Relaxed surfaces of FeV2Pd3 (P4/mmm)

Miller indices refer to the conventional cell with roughly a = 2.8 Å, c = 10.3 Å. A slab's termination, or an adsorbate's site, needn't be the most stable one. Unless it was free, the lattice is the bulk crystal's, which may come from another functional.

A (001) slab (2 Fe, 6 Pd and 4 V atoms, net moment 0.5 μB), relaxed in r2SCAN with the first 6 atoms held:
12
Lattice="2.8896 0 0 0 2.8896 0 0 0 32.738" pbc="T T F"
Fe 0 0 12.306
V 1.445 1.445 13.769
Pd 0 0 15.406
Pd 1.445 1.445 17.332
Pd 0 0 19.258
V 1.445 1.445 20.895
Pd 1.445 1.445 7.379
Pd 0 0 9.258
V 1.445 1.445 10.846
Fe 0 0 22.318
V 1.445 1.445 23.831
Pd 0 0 25.47
